Relaxed structures: Fm-3m TiN(100) on Fm-3m ZrN(100)

5 cells of TiN(100) on 4 of ZrN(100), with [031] along [011]; the film is strained by −3.2% and −3.2% in the plane and +1.3% along its normal. The learned potential PET-MAD placed the film on the substrate, for up to three pairs of terminations. DFT then relaxed up to 6 Å on each side of the interface, with the rest of the substrate held and the rest of the film rigid, and the same atoms of each slab alone.

The interface (54 N, 30 Ti and 24 Zr atoms), relaxed in r2SCAN+rVV10:
108
Lattice="6.4773 0 0 0 6.4773 0 0 0 38.4" pbc="T T F"
N 0.004 0.001 6.704
N 3.243 0.001 6.704
N 0.004 3.24 6.704
N 3.243 3.24 6.704
Zr 1.621 1.62 6.907
Zr 4.859 1.62 6.907
Zr 1.621 4.858 6.907
Zr 4.859 4.858 6.907
N 1.621 1.619 9.059
N 4.86 1.619 9.059
Zr -0.001 3.237 9.092
Zr 3.238 3.237 9.092
N 1.621 4.857 9.059
N 4.86 4.857 9.059
Zr -0.001 6.476 9.092
Zr 3.238 6.476 9.092
N 0 0 11.368
N 3.239 0 11.368
Zr 1.619 1.619 11.368
Zr 4.858 1.619 11.368
N 0 3.239 11.368
N 3.239 3.239 11.368
Zr 1.619 4.858 11.368
Zr 4.858 4.858 11.368
Zr 0 0 13.658
Zr 3.239 0 13.658
N 1.619 1.619 13.658
N 4.858 1.619 13.658
Zr 0 3.239 13.658
Zr 3.239 3.239 13.658
N 1.619 4.858 13.658
N 4.858 4.858 13.658
Zr 1.619 1.619 15.926
Zr 4.858 1.619 15.942
Zr 4.857 4.857 15.926
N 3.241 0.006 15.994
N 6.47 0.002 15.994
N 3.245 3.235 15.994
N 6.474 3.231 15.994
Zr 1.619 4.857 15.966
N 4.857 1.617 18.142
Zr 3.155 0.1 18.235
N 1.619 1.618 18.155
Zr 0.083 3.135 18.235
Zr 3.34 3.32 18.236
N 4.857 4.857 18.155
Zr 6.375 6.393 18.233
N 1.618 4.855 18.373
Ti 1.616 4.851 20.548
N 2.312 0.3 20.758
N 0.92 2.922 20.759
N 3.544 4.153 20.757
N 6.166 5.545 20.76
Ti 0.329 1.004 21.044
N 4.854 1.61 20.992
Ti 2.902 2.217 21.043
Ti 5.461 3.563 21.044
Ti 4.249 6.135 21.044
N 0.326 0.97 23.041
N 2.905 2.251 23.041
N 5.495 3.56 23.041
N 1.616 4.849 22.973
N 4.214 6.138 23.041
Ti 2.261 0.28 23.056
Ti 4.854 1.61 23.079
Ti 0.971 2.941 23.056
Ti 3.524 4.204 23.055
Ti 6.185 5.494 23.056
Ti 0.324 0.961 25.139
Ti 2.908 2.259 25.139
Ti 5.503 3.557 25.139
Ti 4.206 6.141 25.139
N 2.263 0.315 25.192
N 4.855 1.61 25.218
N 0.969 2.906 25.192
N 3.559 4.202 25.192
Ti 1.616 4.849 25.17
N 6.15 5.496 25.192
Ti 2.264 0.315 27.336
N 0.322 0.962 27.304
Ti 4.855 1.611 27.336
N 2.913 2.258 27.304
Ti 0.968 2.906 27.336
N 5.504 3.553 27.304
Ti 3.559 4.202 27.336
N 1.617 4.849 27.304
Ti 6.15 5.497 27.336
N 4.208 6.144 27.304
Ti 0.317 0.961 29.434
Ti 2.908 2.256 29.434
Ti 5.499 3.552 29.434
Ti 1.613 4.847 29.434
Ti 4.204 6.143 29.434
N 2.262 0.313 29.456
N 4.853 1.608 29.456
N 0.967 2.904 29.456
N 3.558 4.199 29.456
N 6.149 5.495 29.456
Ti 2.263 0.313 31.468
Ti 4.854 1.608 31.468
Ti 0.967 2.904 31.468
Ti 3.558 4.199 31.468
Ti 6.149 5.495 31.468
N 0.32 0.963 31.688
N 2.911 2.258 31.688
N 5.502 3.553 31.688
N 1.616 4.849 31.688
N 4.207 6.144 31.688

The strained slab of Fm-3m TiN(100) alone (30 N and 30 Ti atoms), relaxed in r2SCAN+rVV10:
60
Lattice="6.4773 0 0 0 6.4773 0 0 0 24" pbc="T T F"
N 2.264 0.315 6.579
N 4.855 1.61 6.579
N 0.969 2.905 6.579
N 3.56 4.201 6.579
N 6.151 5.496 6.579
Ti 0.321 0.962 6.783
Ti 2.912 2.258 6.783
Ti 5.503 3.553 6.783
Ti 1.617 4.849 6.783
Ti 4.208 6.144 6.783
Ti 2.264 0.315 8.826
N 0.321 0.962 8.77
Ti 4.855 1.61 8.826
N 2.912 2.258 8.77
Ti 0.969 2.905 8.826
N 5.503 3.553 8.77
Ti 3.56 4.201 8.826
N 1.617 4.849 8.77
Ti 6.151 5.496 8.826
N 4.208 6.144 8.77
Ti 0.321 0.962 10.874
Ti 2.912 2.258 10.874
Ti 5.503 3.553 10.874
Ti 1.617 4.849 10.874
Ti 4.208 6.144 10.874
N 2.264 0.315 10.959
N 4.855 1.61 10.959
N 0.969 2.905 10.959
N 3.56 4.201 10.959
N 6.151 5.496 10.959
Ti 2.264 0.315 13.088
N 0.322 0.962 13.056
Ti 4.855 1.611 13.088
N 2.913 2.257 13.056
Ti 0.969 2.906 13.088
N 5.504 3.553 13.056
Ti 3.56 4.202 13.088
N 1.618 4.848 13.056
Ti 6.151 5.497 13.088
N 4.209 6.144 13.056
N 2.263 0.313 15.208
Ti 0.318 0.96 15.186
N 4.854 1.608 15.208
Ti 2.909 2.256 15.186
N 0.967 2.904 15.208
Ti 5.5 3.551 15.186
N 3.558 4.199 15.208
Ti 1.613 4.847 15.186
N 6.149 5.495 15.208
Ti 4.204 6.142 15.186
Ti 2.263 0.313 17.22
Ti 4.854 1.608 17.22
Ti 0.968 2.904 17.22
Ti 3.559 4.199 17.22
Ti 6.15 5.495 17.22
N 0.321 0.962 17.44
N 2.912 2.258 17.44
N 5.503 3.553 17.44
N 1.617 4.849 17.44
N 4.207 6.144 17.44
